Relaxed structures: Fm-3m CdF2(111) on C2/c Bi2Ti4O11(20-1)

5 cells of CdF2(111) on 1 of Bi2Ti4O11(20-1), with [10-1] along [010]; the film is strained by −0.1% and −1.2% in the plane and +1.0% along its normal. The learned potential PET-MAD placed the film on the substrate, for up to three pairs of terminations. DFT then relaxed up to 6 Å on each side of the interface, with the rest of the substrate held and the rest of the film rigid, and the same atoms of each slab alone.

The interface (12 Bi, 30 Cd, 60 F, 66 O and 24 Ti atoms), relaxed in r2SCAN+rVV10:
192
Lattice="3.8013 0 0 1.9007 16.2713 0 0 0 53.76" pbc="T T F"
O 1.028 5.157 7.238
Ti 2.903 5.366 7.727
O 4.701 14.855 7.733
Bi 3.114 13.281 7.785
O 2.926 7.045 8.284
O 4.755 11.928 8.285
Ti 4.748 16.052 9.103
O 4.803 8.87 9.153
O 2.832 1.642 9.262
O 2.916 4.455 9.299
O 2.834 15.912 9.333
Ti 2.762 8.553 9.381
O 2.883 13.173 9.884
Ti 2.842 2.989 10.431
Bi 4.849 11.718 10.379
O 2.895 10.261 10.463
O 4.741 15.006 10.707
O 0.947 2.994 10.925
O 2.844 7.686 11.024
Bi 0.749 6.051 11.052
Ti 2.845 14.942 11.101
O 2.802 4.898 11.821
O 0.94 0.168 12.096
O 2.856 2.105 12.32
Ti 2.884 9.402 12.293
O 4.761 9.151 12.487
O 2.773 13.771 12.513
Ti 0.982 1.959 12.63
O 2.855 11.081 12.98
O 0.921 6.395 13.181
O 0.998 3.544 13.848
Bi 2.595 5.132 13.914
Ti 2.851 12.643 13.932
O 2.859 8.256 13.953
O 4.744 12.633 14.344
O 0.902 1.073 14.449
Ti 4.751 8.245 14.366
Bi 5.007 15.756 14.383
O 2.881 14.493 15.116
O 4.754 9.761 15.36
Ti 0.92 2.693 15.645
O 1.038 7.105 15.822
O 2.838 11.71 15.78
O 2.838 2.499 15.864
Ti 4.722 11.516 15.999
O 0.953 4.449 16.284
O 4.781 15.987 16.528
O 4.704 13.136 17.195
O 0.942 1.577 17.3
Ti 0.95 5.964 17.278
Bi 3.107 14.725 17.261
Ti 2.851 1.567 17.712
O 2.859 5.954 17.691
Bi 2.595 9.077 17.73
O 4.8 10.666 17.796
O 0.921 7.815 18.463
O 2.848 3.082 18.706
Ti 4.782 12.286 18.991
O 0.963 5.031 19.127
O 2.763 0.426 19.169
O 2.864 12.092 19.21
Ti 2.881 4.837 19.346
O 4.749 14.041 19.631
O 2.821 9.309 19.874
O 2.899 6.457 20.542
Bi 4.496 8.046 20.607
O 4.76 11.169 20.646
Ti 4.752 15.557 20.625
O 2.843 15.546 21.038
Bi 1.206 2.398 21.077
O 2.803 3.987 21.142
Ti 2.851 11.159 21.059
O 2.881 1.136 21.809
O 2.848 12.722 22.031
Ti 2.828 5.576 22.36
O 2.949 10.034 22.472
O 4.739 14.671 22.526
O 0.949 5.419 22.69
Ti 2.812 14.401 22.717
O 2.862 7.364 22.86
O 0.992 2.623 23.174
Bi 3.063 1.449 23.937
Ti 2.861 8.857 23.886
O 2.849 16.11 24.021
O 2.857 4.494 24.053
O 4.77 8.784 24.262
Ti 0.963 4.497 24.529
Bi 4.586 12.073 24.624
O 2.799 13.538 24.554
O 2.807 10.613 25.1
O 2.88 7.81 25.586
O 0.885 3.017 25.697
O 0.978 5.797 25.737
Ti 2.927 15.24 25.676
Ti 0.968 7.675 25.835
O 4.688 14.899 25.899
O 4.7 11.807 26.725
O 0.87 0.47 26.786
O 1.034 8.827 27.204
Bi 2.539 10.489 27.204
Ti 0.89 2.195 27.283
O 2.781 2.278 27.752
F 0.878 3.484 29.017
F 2.788 6.656 29.264
F 2.754 13.062 29.254
F 4.667 16.183 29.372
F 4.675 9.975 29.464
Cd 2.776 2.244 29.98
Cd 0.883 5.554 30.009
Cd 2.765 15.252 30.042
Cd 2.783 8.763 30.152
Cd 4.654 12.088 30.172
F 0.873 1.266 30.763
F 2.781 4.427 30.78
F 4.685 7.696 30.871
F 2.766 10.966 30.942
F 4.663 14.153 30.938
F 2.775 2.257 32.354
F 0.877 5.499 32.358
F 2.78 8.744 32.443
F 2.768 15.326 32.381
F 4.672 12.02 32.497
Cd 2.777 4.414 33.15
Cd 0.874 1.192 33.155
Cd 4.679 7.657 33.209
Cd 2.774 10.942 33.23
Cd 4.672 14.223 33.216
F 2.773 0.118 33.974
F 0.875 3.347 33.956
F 2.778 6.568 33.972
F 4.677 9.829 33.992
F 2.773 13.145 33.99
F 0.876 1.162 35.524
F 2.776 4.417 35.524
F 4.677 7.671 35.524
F 2.776 10.925 35.524
F 4.677 14.179 35.524
Cd 2.775 0.082 36.313
Cd 0.875 3.336 36.313
Cd 2.775 6.59 36.313
Cd 4.676 9.845 36.313
Cd 2.775 13.099 36.313
F 2.775 2.255 37.101
F 0.875 5.51 37.101
F 2.775 8.764 37.101
F 4.676 12.018 37.101
F 2.775 15.272 37.101
F 2.776 0.077 38.66
F 0.876 3.332 38.66
F 2.776 6.586 38.66
F 4.677 9.84 38.66
F 2.776 13.095 38.66
Cd 2.775 2.251 39.45
Cd 0.875 5.506 39.45
Cd 2.775 8.76 39.45
Cd 4.676 12.014 39.45
Cd 2.775 15.268 39.45
F 0.875 1.171 40.238
F 2.775 4.425 40.238
F 4.676 7.679 40.238
F 2.775 10.933 40.238
F 4.676 14.188 40.238
F 2.774 2.241 41.78
F 0.874 5.496 41.78
F 2.774 8.75 41.78
F 4.675 12.004 41.78
F 2.774 15.258 41.78
Cd 0.874 1.158 42.574
Cd 2.775 4.412 42.574
Cd 4.675 7.666 42.574
Cd 2.775 10.921 42.574
Cd 4.675 14.175 42.574
F 2.776 0.075 43.348
F 0.875 3.329 43.348
F 2.776 6.583 43.348
F 4.676 9.838 43.348
F 2.776 13.092 43.348
F 0.876 1.144 44.892
F 2.776 4.398 44.892
F 4.677 7.653 44.892
F 2.776 10.907 44.892
F 4.677 14.161 44.892
Cd 2.777 0.061 45.701
Cd 0.877 3.315 45.701
Cd 2.777 6.569 45.701
Cd 4.678 9.824 45.701
Cd 2.777 13.078 45.701
F 2.776 2.226 46.494
F 0.875 5.48 46.494
F 2.776 8.734 46.494
F 4.676 11.989 46.494
F 2.776 15.243 46.494

The strained slab of Fm-3m CdF2(111) alone (30 Cd and 60 F atoms), relaxed in r2SCAN+rVV10:
90
Lattice="3.8013 0 0 1.9007 16.2713 0 0 0 30.24" pbc="T T F"
F 2.783 0.098 6.519
F 0.883 3.352 6.519
F 2.784 6.607 6.521
F 4.685 9.861 6.519
F 2.783 13.115 6.519
Cd 2.784 2.263 7.314
Cd 0.883 5.517 7.315
Cd 2.784 8.771 7.315
Cd 4.684 12.026 7.314
Cd 2.784 15.279 7.314
F 0.884 1.179 8.098
F 2.784 4.434 8.099
F 4.684 7.688 8.099
F 2.783 10.943 8.098
F 4.684 14.196 8.098
F 2.783 2.25 9.648
F 0.883 5.504 9.647
F 2.783 8.758 9.648
F 4.685 12.013 9.646
F 2.783 15.267 9.647
Cd 0.883 1.166 10.433
Cd 2.784 4.42 10.433
Cd 4.684 7.675 10.433
Cd 2.784 10.929 10.433
Cd 4.684 14.183 10.433
F 2.783 0.083 11.217
F 0.883 3.337 11.217
F 2.782 6.591 11.217
F 4.684 9.846 11.217
F 2.782 13.1 11.217
F 0.882 1.152 12.763
F 2.783 4.407 12.763
F 4.683 7.661 12.763
F 2.783 10.915 12.763
F 4.683 14.169 12.763
Cd 2.782 0.072 13.553
Cd 0.881 3.326 13.553
Cd 2.782 6.58 13.553
Cd 4.683 9.835 13.553
Cd 2.782 13.089 13.553
F 2.782 2.245 14.341
F 0.881 5.5 14.341
F 2.782 8.754 14.341
F 4.683 12.008 14.341
F 2.782 15.262 14.341
F 2.783 0.068 15.899
F 0.882 3.322 15.899
F 2.783 6.576 15.899
F 4.683 9.83 15.899
F 2.783 13.085 15.899
Cd 2.782 2.241 16.689
Cd 0.881 5.496 16.689
Cd 2.782 8.75 16.689
Cd 4.683 12.004 16.689
Cd 2.782 15.258 16.689
F 0.881 1.161 17.477
F 2.782 4.415 17.477
F 4.683 7.669 17.477
F 2.782 10.923 17.477
F 4.683 14.178 17.477
F 2.781 2.231 19.019
F 0.88 5.486 19.019
F 2.781 8.74 19.019
F 4.682 11.994 19.019
F 2.781 15.248 19.019
Cd 0.881 1.148 19.813
Cd 2.781 4.402 19.813
Cd 4.682 7.656 19.813
Cd 2.781 10.911 19.813
Cd 4.682 14.165 19.813
F 2.782 0.065 20.588
F 0.881 3.319 20.588
F 2.782 6.573 20.588
F 4.683 9.828 20.588
F 2.782 13.082 20.588
F 0.882 1.134 22.132
F 2.783 4.388 22.132
F 4.684 7.643 22.132
F 2.783 10.897 22.132
F 4.684 14.151 22.132
Cd 2.784 0.051 22.94
Cd 0.883 3.305 22.94
Cd 2.784 6.559 22.94
Cd 4.685 9.814 22.94
Cd 2.784 13.068 22.94
F 2.782 2.216 23.734
F 0.881 5.47 23.734
F 2.782 8.724 23.734
F 4.683 11.979 23.734
F 2.782 15.233 23.734
